Relaxed crystal structures

BaHgSn (Pnma), relaxed in r2SCAN:
{"group": "Pnma", "cell": {"a": 8.536, "b": 5.179, "c": 8.607}, "sites": [["Ba", "4c", -0.0041, 0.25, 0.7057], ["Hg", "4c", 0.1811, 0.25, 0.0832], ["Sn", "4c", 0.3058, 0.25, 0.4074]]}
